Relaxed surfaces of AgGa7Ti4Al4 (Immm)

Miller indices refer to the conventional cell with roughly a = 7.9 Å, b = 7.9 Å, c = 7.8 Å. A slab's termination, or an adsorbate's site, needn't be the most stable one. Unless it was free, the lattice is the bulk crystal's, which may come from another functional.

A (111) slab (5 Ag, 20 Al, 35 Ga and 20 Ti atoms), relaxed in r2SCAN:
80
Lattice="11.1177 0 0 5.5321 9.6987 0 0 0 23.9876" pbc="T T F"
Ga 2.787 1.56 7.211
Al 5.584 1.593 7.248
Ga 8.359 1.579 7.189
Ga 4.201 3.987 7.23
Ga 9.795 3.996 7.228
Ga 5.567 6.412 7.209
Ag 11.124 6.414 7.243
Al 13.859 6.371 7.225
Al 8.367 6.457 7.24
Ga 6.903 8.827 7.246
Ga 12.44 8.832 7.208
Al 11.098 1.536 7.282
Ti 15.227 8.805 7.478
Ti 12.585 3.882 7.627
Ti 6.962 3.999 7.614
Ti 9.657 8.953 7.632
Al 8.341 0.029 9.631
Al 11.108 4.873 9.631
Ga 4.195 7.249 9.634
Ga 1.35 2.349 9.728
Ti 4.104 2.356 9.692
Ga 6.923 2.382 9.709
Al 5.499 4.825 9.713
Ga 8.352 4.848 9.663
Ga 2.8 4.855 9.685
Ga 9.732 7.268 9.651
Al 8.196 9.696 9.71
Ga 11.128 9.695 9.685
Ag 16.636 9.686 9.685
Ti 9.681 2.509 9.813
Ti 6.987 7.168 9.804
Ti 12.519 7.283 9.821
Ti 9.685 5.651 11.889
Ti 7.001 0.739 11.985
Ga 9.75 0.843 11.974
Ga 4.207 0.853 11.961
Al 8.287 3.245 12.02
Al 2.831 3.267 11.967
Ag 5.559 3.256 11.994
Ga 11.118 3.256 11.994
Ga 6.911 5.659 12.026
Ga 12.486 5.669 12.013
Ti 4.117 5.773 12.003
Al 5.557 8.131 11.957
Ga 8.325 8.106 11.994
Al 11.093 8.08 12.03
Ga 13.884 8.106 11.994
Ti 1.433 0.862 12.099
Ti 12.554 4.004 14.175
Ti 15.248 8.929 14.166
Ti 9.662 9.043 14.183
Ga 2.766 1.665 14.324
Al 5.619 1.687 14.275
Ga 8.318 1.657 14.303
Ga 4.195 4.131 14.278
Ti 7.014 4.157 14.296
Ga 9.767 4.164 14.259
Ga 5.522 6.516 14.303
Al 8.453 6.515 14.277
Ag 11.132 6.525 14.302
Ga 6.918 8.944 14.337
Al 11.127 1.64 14.356
Al 13.895 6.484 14.357
Ga 12.455 8.962 14.354
Ti 4.156 2.513 16.374
Ti 9.651 2.631 16.36
Ti 6.992 7.259 16.355
Ti 12.541 7.406 16.509
Al 2.751 0.056 16.748
Ag 11.112 0.099 16.745
Al 5.534 4.92 16.74
Al 11.137 4.976 16.706
Ga 9.747 7.385 16.742
Ga 5.551 0.101 16.779
Al 8.376 0.141 16.762
Ga 6.916 2.525 16.758
Ga 12.441 2.517 16.76
Ga 13.877 4.934 16.799
Ga 8.331 4.953 16.776
Ga 4.21 7.379 16.779

A (211) slab (4 Ag, 16 Al, 28 Ga and 16 Ti atoms), relaxed in r2SCAN with the first 24 atoms held:
64
Lattice="6.8332 0 0 0.0435 11.1176 0 0 0 26.9345" pbc="T T F"
Ti 4.566 4.118 11.313
Ga 4.584 1.355 11.428
Ga 4.603 6.914 11.431
Ti 4.496 9.677 11.441
Al 2.225 0.033 12.19
Ga 2.272 2.784 12.216
Al 2.319 5.534 12.242
Ga 2.294 8.343 12.216
Ga 6.793 4.213 13.004
Ti 0.091 7.008 12.991
Ga 6.817 9.772 13.001
Ti 6.811 1.45 13.119
Ga 4.522 0.009 13.832
Al 4.51 2.833 13.815
Ag 4.544 5.568 13.832
Al 4.578 8.302 13.849
Ti 2.277 9.686 14.546
Ga 2.27 1.364 14.664
Ti 2.163 4.127 14.674
Ga 2.295 6.923 14.66
Ga 6.794 2.793 15.449
Al 6.769 5.601 15.423
Ga 6.816 8.352 15.449
Al 6.863 11.102 15.475
Ga 2.112 0.003 7.328
Al 2.153 2.756 7.318
Ag 2.229 5.511 7.33
Al 2.192 8.344 7.452
Ga 6.774 6.904 7.914
Ga 6.751 1.371 7.995
Ti 6.859 9.683 8.231
Ti 6.845 4.108 8.387
Ga 4.551 2.791 8.77
Al 4.566 5.553 8.793
Ga 4.593 8.361 8.769
Al 4.592 11.103 8.812
Ti 2.425 1.444 9.824
Ga 2.313 4.176 9.776
Ga 2.302 9.783 9.772
Ti 2.373 6.975 9.871
Ag 6.828 0.006 10.589
Al 6.827 2.672 10.609
Ga 0.025 5.587 10.571
Al 6.819 8.339 10.559
Ti 4.584 1.442 16.176
Ga 4.493 4.205 16.269
Ti 4.503 7.013 16.314
Ga 4.5 9.771 16.291
Al 2.245 8.453 17.049
Ag 2.218 0.028 17.073
Al 2.271 2.788 17.08
Ga 2.235 5.542 17.061
Ti 6.762 4.158 17.781
Ti 6.694 9.668 17.847
Ga 6.709 1.351 18.095
Ga 6.695 6.933 18.084
Al 4.473 0.016 18.833
Al 4.535 5.531 18.844
Ga 4.534 2.8 18.855
Ga 4.509 8.361 18.889
Ti 2.249 6.982 19.214
Ti 2.21 1.482 19.37
Ga 2.222 9.797 19.546
Ga 2.254 4.207 19.561

A (112) slab (4 Ag, 16 Al, 28 Ga and 16 Ti atoms), relaxed in r2SCAN with the first 24 atoms held:
64
Lattice="6.8332 0 0 0.0779 11.1919 0 0 0 26.8521" pbc="T T F"
Al 6.799 1.379 11.379
Ga 6.852 9.783 11.383
Ga 0.04 4.187 11.469
Al 0.065 6.975 11.465
Ti 2.267 2.673 12.231
Ag 2.289 5.58 12.229
Ti 2.311 8.487 12.228
Ga 2.328 11.176 12.229
Al 4.514 4.186 12.994
Ga 4.538 6.974 12.99
Ga 4.56 1.378 13.076
Al 4.613 9.781 13.08
Ga 6.811 2.774 13.835
Ga 6.85 8.37 13.835
Ti 0.126 11.171 13.773
Ti 6.742 5.57 13.898
Ga 2.23 4.171 14.594
Al 2.255 6.96 14.591
Al 2.276 1.363 14.676
Ga 2.329 9.767 14.68
Ti 4.522 2.876 15.44
Ga 4.539 5.565 15.441
Ti 4.557 8.254 15.442
Ag 4.578 11.161 15.441
Ga 2.393 2.793 7.359
Ga 2.402 8.406 7.356
Ti 2.424 0.02 7.583
Ti 2.363 5.604 7.68
Al 4.72 1.422 8.048
Ga 4.622 4.202 8.037
Al 4.645 7.029 8.047
Ga 4.741 9.791 8.032
Ga 6.801 5.617 8.79
Ag 6.809 0.012 8.874
Ti 0.032 2.938 9.089
Ti 6.883 8.301 9.098
Ga 2.27 1.427 9.757
Al 2.326 9.771 9.773
Al 2.349 4.185 9.889
Ga 2.36 7.014 9.864
Ga 4.575 2.786 10.572
Ti 4.676 5.604 10.61
Ga 4.603 8.407 10.575
Ti 4.53 11.186 10.729
Ga 6.726 1.335 16.197
Al 6.771 9.82 16.189
Al 6.784 4.197 16.315
Ga 6.819 6.961 16.301
Ga 2.274 2.722 17.031
Ti 2.333 5.557 16.986
Ga 2.305 8.378 17.017
Ti 2.214 11.149 17.035
Al 4.434 1.332 17.987
Ga 4.515 9.732 17.964
Ga 4.542 4.098 18.187
Al 4.535 6.948 18.169
Ti 6.797 2.608 18.46
Ti 6.839 8.492 18.455
Ag 6.761 5.553 18.842
Ga 6.707 11.148 18.841
Al 2.077 4.027 19.344
Ga 2.065 7.106 19.36
Al 2.167 9.836 19.516
Ga 2.024 1.285 19.612

A (121) slab (4 Ag, 16 Al, 28 Ga and 16 Ti atoms), relaxed in r2SCAN with the first 24 atoms held:
64
Lattice="6.8332 0 0 -0.1214 11.1649 0 0 0 26.8855" pbc="T T F"
Ti 2.233 4.137 11.301
Al 2.225 1.365 11.407
Al 2.177 6.947 11.425
Ti 2.259 9.72 11.424
Ga 4.584 0.048 12.177
Ga 4.522 2.804 12.199
Ga 4.46 5.559 12.222
Ga 4.461 8.386 12.199
Al -0.013 4.242 12.992
Ti 6.664 7.052 12.974
Al -0.087 9.825 12.973
Ti 6.811 1.47 13.097
Ga 2.272 0.025 13.809
Ga 2.27 2.855 13.788
Ag 2.211 5.607 13.809
Ga 2.152 8.36 13.829
Ti 4.444 9.744 14.52
Al 4.51 1.39 14.644
Ti 4.592 4.163 14.643
Al 4.436 6.972 14.626
Ga 6.793 0.001 15.441
Ga 6.794 2.828 15.418
Ga -0.038 5.655 15.396
Ga 6.733 8.411 15.418
Ga 4.824 2.801 7.348
Ga 4.839 0.007 7.437
Ag 4.675 5.556 7.356
Ga 4.692 8.412 7.44
Al 0.069 6.922 7.961
Al 0.163 1.367 8.059
Ti -0.008 9.703 8.253
Ti 0.045 4.119 8.407
Ga 2.343 2.789 8.744
Ga 2.279 8.353 8.702
Ga 2.265 5.565 8.816
Ga 2.219 11.109 8.83
Al 4.494 4.204 9.735
Ti 4.445 1.458 9.823
Al 4.477 9.802 9.777
Ti 4.461 7.006 9.868
Ag 0.012 0.015 10.589
Ga -0.013 2.719 10.614
Ga -0.049 5.62 10.575
Ga -0.023 8.387 10.555
Ti 2.162 1.489 16.142
Al 2.23 4.266 16.23
Ti 2.198 7.087 16.267
Al 2.209 9.856 16.278
Ag 4.521 0.061 17.022
Ga 4.44 2.83 17.042
Ga 4.464 5.6 17.009
Ga 4.446 8.494 16.997
Ti 6.759 4.218 17.741
Ti -0.049 9.758 17.792
Al -0.004 1.404 18.039
Al -0.019 7.006 18.03
Ga 2.196 0.056 18.819
Ga 2.122 2.872 18.8
Ga 2.112 5.602 18.814
Ga 2.108 8.453 18.835
Ti 4.351 7.063 19.148
Ti 4.406 1.536 19.299
Al 4.377 4.268 19.487
Al 4.367 9.879 19.455
